Relaxed structures from a DFT study of the etch step (*Si)GeH2F + HF(g) → *SiH + GeH2F2(g) (HF breaking the last Ge-Si back bond) on Si(111), with one H on each top Si atom

They can include metastable forms and reference structures, such as a clean host or a free molecule. Learned potentials proposed many of the starting structures, and made any amorphous part.

A slab (1 F, 1 Ge, 19 H and 54 Si atoms), relaxed in r2SCAN+rVV10 with the first 27 atoms held:
75
Lattice="11.531 0 0 -5.7655 9.9861 0 0 0 25" pbc="T T F"
H 1.922 1.11 6
H 5.765 1.11 6
H 9.609 1.11 6
H 0 4.438 6
H 3.844 4.438 6
H 7.687 4.438 6
H -1.922 7.767 6
H 1.922 7.767 6
H 5.766 7.767 6
Si 1.922 1.11 7.496
Si 5.765 1.11 7.496
Si 9.609 1.11 7.496
Si 0 4.438 7.496
Si 3.844 4.438 7.496
Si 7.687 4.438 7.496
Si -1.922 7.767 7.496
Si 1.922 7.767 7.496
Si 5.766 7.767 7.496
Si 0 0 8.28
Si 3.844 0 8.28
Si 7.687 0 8.28
Si -1.922 3.329 8.28
Si 1.922 3.329 8.28
Si 5.766 3.329 8.28
Si -3.844 6.657 8.28
Si 0 6.657 8.28
Si 3.844 6.657 8.28
Si 0 0 10.63
Si 7.688 0.002 10.63
Si 1.923 3.326 10.63
Si 5.767 3.328 10.631
Si 9.608 3.327 10.63
Si -3.842 6.658 10.628
Si -0.001 6.658 10.626
Si 3.846 6.658 10.63
Si -1.921 9.985 10.628
Si 0 2.219 11.417
Si 3.846 2.216 11.417
Si 7.688 2.219 11.425
Si -1.921 5.547 11.414
Si 1.921 5.548 11.408
Si 5.769 5.548 11.417
Si -3.843 8.876 11.416
Si 0.002 8.875 11.413
Si 3.844 8.877 11.417
Si 0 2.217 13.769
Si 3.847 2.211 13.77
Si 7.686 2.22 13.78
Si -1.927 5.548 13.763
Si 5.774 5.549 13.769
Si 1.911 5.554 13.758
Si -3.842 8.875 13.767
Si -0.002 8.881 13.762
Si 3.845 8.878 13.769
Si 1.921 1.108 14.533
Si 5.769 1.106 14.546
Si 9.61 1.109 14.536
Si -0.005 4.438 14.526
Si 3.838 4.441 14.5
Si 7.692 4.438 14.547
Si -1.919 7.765 14.528
Si 1.92 7.771 14.527
Si 5.767 7.768 14.531
H 1.921 1.105 16.028
H 5.763 1.078 16.037
H 9.618 1.105 16.031
H 0 4.443 16.022
H 7.709 4.453 16.038
H -1.917 7.765 16.023
H 1.918 7.761 16.023
H 5.772 7.774 16.026
Ge 3.878 4.403 16.877
F 5.371 3.563 17.266
H 2.783 3.569 17.545
H 4.01 5.764 17.562

A slab (1 F, 1 Ge, 19 H and 54 Si atoms), relaxed in r2SCAN+rVV10 with the first 27 atoms held:
75
Lattice="11.531 0 0 -5.7655 9.9861 0 0 0 25" pbc="T T F"
H 1.922 1.11 6
H 5.765 1.11 6
H 9.609 1.11 6
H 0 4.438 6
H 3.844 4.438 6
H 7.687 4.438 6
H -1.922 7.767 6
H 1.922 7.767 6
H 5.766 7.767 6
Si 1.922 1.11 7.496
Si 5.765 1.11 7.496
Si 9.609 1.11 7.496
Si 0 4.438 7.496
Si 3.844 4.438 7.496
Si 7.687 4.438 7.496
Si -1.922 7.767 7.496
Si 1.922 7.767 7.496
Si 5.766 7.767 7.496
Si 0 0 8.28
Si 3.844 0 8.28
Si 7.687 0 8.28
Si -1.922 3.329 8.28
Si 1.922 3.329 8.28
Si 5.766 3.329 8.28
Si -3.844 6.657 8.28
Si 0 6.657 8.28
Si 3.844 6.657 8.28
Si 0.001 0 10.629
Si 3.844 0.001 10.631
Si 7.687 -0.001 10.629
Si -1.922 3.328 10.629
Si 1.924 3.326 10.63
Si 5.765 3.326 10.631
Si -3.841 6.659 10.628
Si -0.003 6.658 10.628
Si 3.844 6.658 10.629
Si 0.001 2.218 11.416
Si 3.845 2.217 11.427
Si 7.688 2.218 11.416
Si -1.922 5.546 11.416
Si 1.92 5.548 11.407
Si 5.769 5.548 11.409
Si -3.842 8.877 11.418
Si 0.001 8.875 11.417
Si 3.845 8.876 11.415
Si 0.002 2.215 13.767
Si 3.847 2.209 13.784
Si 7.687 2.214 13.767
Si -1.923 5.548 13.768
Si 1.915 5.549 13.756
Si 5.772 5.549 13.759
Si -3.84 8.878 13.771
Si -0.001 8.877 13.768
Si 3.845 8.876 13.766
Si 1.92 1.108 14.545
Si 5.774 1.104 14.547
Si 9.611 1.109 14.531
Si -0.001 4.433 14.527
Si 3.844 4.443 14.506
Si 7.688 4.432 14.53
Si -1.919 7.765 14.533
Si 1.924 7.765 14.525
Si 5.768 7.766 14.527
H 1.91 1.107 16.038
H 5.792 1.09 16.038
H 9.611 1.107 16.026
H 0.001 4.435 16.023
H 7.682 4.434 16.026
H -1.918 7.763 16.028
H 1.932 7.753 16.022
H 5.761 7.76 16.023
Ge 3.823 4.443 16.893
F 4.081 2.775 17.375
H 2.482 4.821 17.525
H 4.965 5.218 17.553

A slab (1 F, 1 Ge, 19 H and 54 Si atoms), relaxed in r2SCAN+rVV10 with the first 27 atoms held:
75
Lattice="11.531 0 0 -5.7655 9.9861 0 0 0 27.5" pbc="T T F"
H 1.922 1.11 6
H 5.765 1.11 6
H 9.609 1.11 6
H 0 4.438 6
H 3.844 4.438 6
H 7.687 4.438 6
H -1.922 7.767 6
H 1.922 7.767 6
H 5.766 7.767 6
Si 1.922 1.11 7.496
Si 5.765 1.11 7.496
Si 9.609 1.11 7.496
Si 0 4.438 7.496
Si 3.844 4.438 7.496
Si 7.687 4.438 7.496
Si -1.922 7.767 7.496
Si 1.922 7.767 7.496
Si 5.766 7.767 7.496
Si 0 0 8.28
Si 3.844 0 8.28
Si 7.687 0 8.28
Si -1.922 3.329 8.28
Si 1.922 3.329 8.28
Si 5.766 3.329 8.28
Si -3.844 6.657 8.28
Si 0 6.657 8.28
Si 3.844 6.657 8.28
Si 0 0 10.63
Si 7.688 0.002 10.63
Si 1.922 3.326 10.63
Si 5.767 3.328 10.631
Si 9.608 3.328 10.63
Si -3.842 6.658 10.628
Si -0.001 6.658 10.627
Si 3.846 6.658 10.63
Si -1.922 9.984 10.628
Si 0 2.219 11.417
Si 3.846 2.216 11.416
Si 7.687 2.219 11.425
Si -1.92 5.547 11.414
Si 1.921 5.548 11.408
Si 5.769 5.548 11.416
Si -3.843 8.876 11.416
Si 0.001 8.876 11.414
Si 3.844 8.877 11.417
Si -0.001 2.218 13.769
Si 3.846 2.211 13.768
Si 7.685 2.22 13.78
Si -1.926 5.548 13.763
Si 5.774 5.549 13.769
Si 1.912 5.554 13.758
Si -3.842 8.875 13.767
Si -0.002 8.881 13.763
Si 3.845 8.878 13.769
Si 1.92 1.108 14.531
Si 5.767 1.106 14.546
Si 9.609 1.11 14.536
Si -0.004 4.438 14.526
Si 3.838 4.441 14.499
Si 7.692 4.438 14.546
Si -1.919 7.765 14.528
Si 1.92 7.771 14.527
Si 5.766 7.769 14.532
H 1.92 1.103 16.027
H 5.761 1.083 16.038
H 9.616 1.106 16.031
H 0.003 4.443 16.023
H 7.71 4.456 16.038
H -1.918 7.765 16.024
H 1.918 7.762 16.023
H 5.77 7.771 16.027
Ge 3.876 4.414 16.876
F 5.366 3.573 17.274
H 2.775 3.589 17.544
H 4.008 5.779 17.552

A slab (2 F, 1 Ge, 20 H and 54 Si atoms), relaxed in r2SCAN+rVV10 with the first 27 atoms held:
77
Lattice="11.531 0 0 -5.7655 9.9861 0 0 0 27.5" pbc="T T F"
H 1.922 1.11 6
H 5.765 1.11 6
H 9.609 1.11 6
H 0 4.438 6
H 3.844 4.438 6
H 7.687 4.438 6
H -1.922 7.767 6
H 1.922 7.767 6
H 5.766 7.767 6
Si 1.922 1.11 7.496
Si 5.765 1.11 7.496
Si 9.609 1.11 7.496
Si 0 4.438 7.496
Si 3.844 4.438 7.496
Si 7.687 4.438 7.496
Si -1.922 7.767 7.496
Si 1.922 7.767 7.496
Si 5.766 7.767 7.496
Si 0 0 8.28
Si 3.844 0 8.28
Si 7.687 0 8.28
Si -1.922 3.329 8.28
Si 1.922 3.329 8.28
Si 5.766 3.329 8.28
Si -3.844 6.657 8.28
Si 0 6.657 8.28
Si 3.844 6.657 8.28
Si -1.921 3.332 10.624
Si 1.926 3.324 10.631
Si 5.765 3.326 10.631
Si -3.844 6.661 10.63
Si -0.003 6.657 10.628
Si 3.844 6.657 10.629
Si -5.763 9.984 10.63
Si -1.921 9.983 10.633
Si 1.922 9.984 10.629
Si -0.001 2.219 11.407
Si 3.847 2.213 11.431
Si 7.692 2.22 11.405
Si -1.924 5.548 11.416
Si 1.92 5.546 11.407
Si 5.767 5.547 11.414
Si -3.842 8.877 11.427
Si 0.002 8.873 11.421
Si 3.845 8.876 11.416
Si 7.693 2.218 13.749
Si -0.001 2.217 13.752
Si 3.849 2.195 13.791
Si 1.91 5.547 13.756
Si -1.926 5.557 13.766
Si 5.776 5.551 13.767
Si -3.839 8.879 13.782
Si -0.001 8.872 13.772
Si 3.846 8.875 13.767
Si 1.906 1.112 14.546
Si 5.793 1.102 14.538
Si 9.611 1.111 14.523
Si -0.01 4.432 14.521
Si 3.843 4.435 14.495
Si 7.692 4.43 14.529
Si 1.925 7.763 14.528
Si 5.767 7.769 14.534
Si -1.919 7.768 14.551
H 1.859 1.136 16.035
H 5.873 1.093 16.023
H 9.611 1.117 16.018
H -0.012 4.429 16.016
H 7.684 4.424 16.024
H 1.935 7.745 16.025
H -1.915 7.752 16.043
H 5.758 7.764 16.03
Ge 3.744 4.435 16.877
F 4.51 2.914 17.419
F 3.853 0.413 17.495
H 4.09 1.322 17.508
H 2.343 4.33 17.475
H 4.569 5.493 17.606

A slab (2 F, 1 Ge, 20 H and 54 Si atoms), relaxed in r2SCAN+rVV10 with the first 27 atoms held:
77
Lattice="11.531 0 0 -5.7655 9.9861 0 0 0 27.5" pbc="T T F"
H 1.922 1.11 6
H 5.765 1.11 6
H 9.609 1.11 6
H 0 4.438 6
H 3.844 4.438 6
H 7.687 4.438 6
H -1.922 7.767 6
H 1.922 7.767 6
H 5.766 7.767 6
Si 1.922 1.11 7.496
Si 5.765 1.11 7.496
Si 9.609 1.11 7.496
Si 0 4.438 7.496
Si 3.844 4.438 7.496
Si 7.687 4.438 7.496
Si -1.922 7.767 7.496
Si 1.922 7.767 7.496
Si 5.766 7.767 7.496
Si 0 0 8.28
Si 3.844 0 8.28
Si 7.687 0 8.28
Si -1.922 3.329 8.28
Si 1.922 3.329 8.28
Si 5.766 3.329 8.28
Si -3.844 6.657 8.28
Si 0 6.657 8.28
Si 3.844 6.657 8.28
Si 3.842 0.005 10.626
Si -1.919 3.331 10.626
Si 1.924 3.33 10.634
Si 5.764 3.331 10.633
Si -3.843 6.656 10.627
Si 0.001 6.652 10.627
Si 3.844 6.658 10.633
Si 1.927 9.983 10.629
Si 5.762 9.984 10.629
Si 0 2.218 11.413
Si 3.845 2.22 11.431
Si 7.69 2.219 11.406
Si -1.922 5.548 11.417
Si 1.923 5.549 11.426
Si 5.767 5.55 11.421
Si -3.843 8.877 11.404
Si -0.002 8.875 11.393
Si 3.845 8.873 11.433
Si -3.849 8.87 13.747
Si 0.002 8.851 13.735
Si -0.002 2.218 13.761
Si 3.832 2.209 13.795
Si 7.705 2.225 13.755
Si -1.92 5.547 13.769
Si 1.924 5.548 13.781
Si 5.763 5.551 13.775
Si 3.844 8.868 13.791
Si 1.904 1.091 14.534
Si 5.786 1.088 14.47
Si 9.614 1.106 14.534
Si 0.001 4.433 14.534
Si 3.847 4.431 14.547
Si 7.688 4.438 14.53
Si -1.926 7.771 14.519
Si 1.914 7.769 14.549
Si 5.775 7.768 14.549
H 5.872 1.035 15.979
H 1.869 1.072 16.025
H 9.607 1.128 16.028
H -0.008 4.426 16.029
H 7.696 4.423 16.025
H -1.915 7.787 16.014
H 1.832 7.813 16.035
H 5.839 7.795 16.037
H 4.7 1.551 16.865
Ge 3.862 4.714 16.919
F 3.79 6.482 16.987
F 4.008 1.948 17.357
H 5.166 4.399 17.642
H 2.623 4.278 17.689

A slab (2 F, 1 Ge, 20 H and 54 Si atoms), relaxed in r2SCAN+rVV10 with the first 27 atoms held:
77
Lattice="11.531 0 0 -5.7655 9.9861 0 0 0 27.5" pbc="T T F"
H 1.922 1.11 6
H 5.765 1.11 6
H 9.609 1.11 6
H 0 4.438 6
H 3.844 4.438 6
H 7.687 4.438 6
H -1.922 7.767 6
H 1.922 7.767 6
H 5.766 7.767 6
Si 1.922 1.11 7.496
Si 5.765 1.11 7.496
Si 9.609 1.11 7.496
Si 0 4.438 7.496
Si 3.844 4.438 7.496
Si 7.687 4.438 7.496
Si -1.922 7.767 7.496
Si 1.922 7.767 7.496
Si 5.766 7.767 7.496
Si 0 0 8.28
Si 3.844 0 8.28
Si 7.687 0 8.28
Si -1.922 3.329 8.28
Si 1.922 3.329 8.28
Si 5.766 3.329 8.28
Si -3.844 6.657 8.28
Si 0 6.657 8.28
Si 3.844 6.657 8.28
Si 1.922 3.331 10.63
Si 5.767 3.33 10.63
Si 9.608 3.329 10.63
Si -3.843 6.657 10.629
Si -0.002 6.66 10.63
Si 3.844 6.658 10.632
Si -1.919 9.984 10.627
Si 1.922 9.984 10.631
Si 5.764 9.982 10.625
Si 0 2.215 11.405
Si 3.845 2.217 11.409
Si 7.688 2.217 11.417
Si -1.921 5.548 11.421
Si 5.768 5.549 11.42
Si 1.919 5.551 11.419
Si -3.842 8.878 11.407
Si 0.002 8.876 11.423
Si 3.845 8.876 11.421
Si -0.001 2.199 13.753
Si 3.846 2.204 13.759
Si 7.689 2.216 13.769
Si -1.929 5.556 13.776
Si 1.925 5.559 13.774
Si 5.772 5.555 13.774
Si -3.845 8.868 13.752
Si 0.004 8.868 13.776
Si 3.846 8.869 13.773
Si 1.923 1.099 14.521
Si 5.77 1.103 14.532
Si 9.608 1.103 14.532
Si 0 4.422 14.49
Si 3.847 4.427 14.505
Si 7.688 4.432 14.538
Si -1.926 7.776 14.541
Si 5.771 7.772 14.545
Si 1.928 7.774 14.559
H 1.92 1.105 16.018
H 5.763 1.113 16.027
H 9.619 1.117 16.026
H -0.002 4.343 15.996
H 7.691 4.43 16.034
H -1.956 7.788 16.032
H 1.937 7.786 16.047
H 5.804 7.794 16.035
Ge 3.857 4.495 16.883
H -0.019 5.682 16.972
F 3.956 6.207 17.253
F -0.021 6.496 17.421
H 5.081 3.876 17.558
H 2.569 4.018 17.557

A slab (2 F, 1 Ge, 20 H and 54 Si atoms), relaxed in r2SCAN+rVV10 with the first 27 atoms held:
77
Lattice="11.531 0 0 -5.7655 9.9861 0 0 0 27.5" pbc="T T F"
H 1.922 1.11 6
H 5.765 1.11 6
H 9.609 1.11 6
H 0 4.438 6
H 3.844 4.438 6
H 7.687 4.438 6
H -1.922 7.767 6
H 1.922 7.767 6
H 5.766 7.767 6
Si 1.922 1.11 7.496
Si 5.765 1.11 7.496
Si 9.609 1.11 7.496
Si 0 4.438 7.496
Si 3.844 4.438 7.496
Si 7.687 4.438 7.496
Si -1.922 7.767 7.496
Si 1.922 7.767 7.496
Si 5.766 7.767 7.496
Si 0 0 8.28
Si 3.844 0 8.28
Si 7.687 0 8.28
Si -1.922 3.329 8.28
Si 1.922 3.329 8.28
Si 5.766 3.329 8.28
Si -3.844 6.657 8.28
Si 0 6.657 8.28
Si 3.844 6.657 8.28
Si 3.843 0 10.627
Si 7.689 0.005 10.63
Si 1.926 3.329 10.633
Si 5.767 3.328 10.633
Si 9.604 3.326 10.629
Si 0.006 6.657 10.625
Si 3.845 6.655 10.634
Si 7.683 6.659 10.626
Si -5.765 9.983 10.627
Si 0 2.217 11.406
Si 3.847 2.216 11.421
Si 7.686 2.22 11.435
Si 1.923 5.547 11.431
Si 5.768 5.546 11.426
Si -1.92 5.551 11.391
Si -3.842 8.877 11.417
Si 0.001 8.875 11.403
Si 3.844 8.877 11.414
Si -1.943 5.56 13.731
Si -0.001 8.884 13.745
Si -0.002 2.201 13.755
Si 3.851 2.218 13.775
Si 7.682 2.223 13.794
Si 5.767 5.545 13.782
Si 1.921 5.562 13.795
Si -3.844 8.875 13.769
Si 3.846 8.878 13.763
Si 1.925 1.11 14.531
Si 9.608 1.107 14.536
Si -0.026 4.433 14.468
Si 3.838 4.438 14.546
Si 7.698 4.446 14.55
Si -1.913 7.769 14.517
Si 1.917 7.791 14.534
Si 5.764 7.768 14.534
Si 5.765 1.098 14.55
H 5.755 1.023 16.038
H 1.909 1.11 16.026
H 9.633 1.102 16.03
H -0.118 4.39 15.978
H 7.785 4.5 16.035
H -1.904 7.751 16.013
H 1.916 7.829 16.025
H 5.763 7.78 16.029
Ge 4.089 4.272 16.914
H 0.941 5.133 16.853
F 5.661 3.455 16.953
F 1.637 5.518 17.35
H 3.177 3.29 17.639
H 4.336 5.555 17.694

A molecule (2 F, 1 Ge and 2 H atoms), relaxed in r2SCAN+rVV10:
5
pbc="F F F"
Ge 0.034 -0.049 0.105
H -0.28 0.669 1.402
H 0.769 -1.373 0.122
F 0.926 1.034 -0.892
F -1.448 -0.281 -0.738
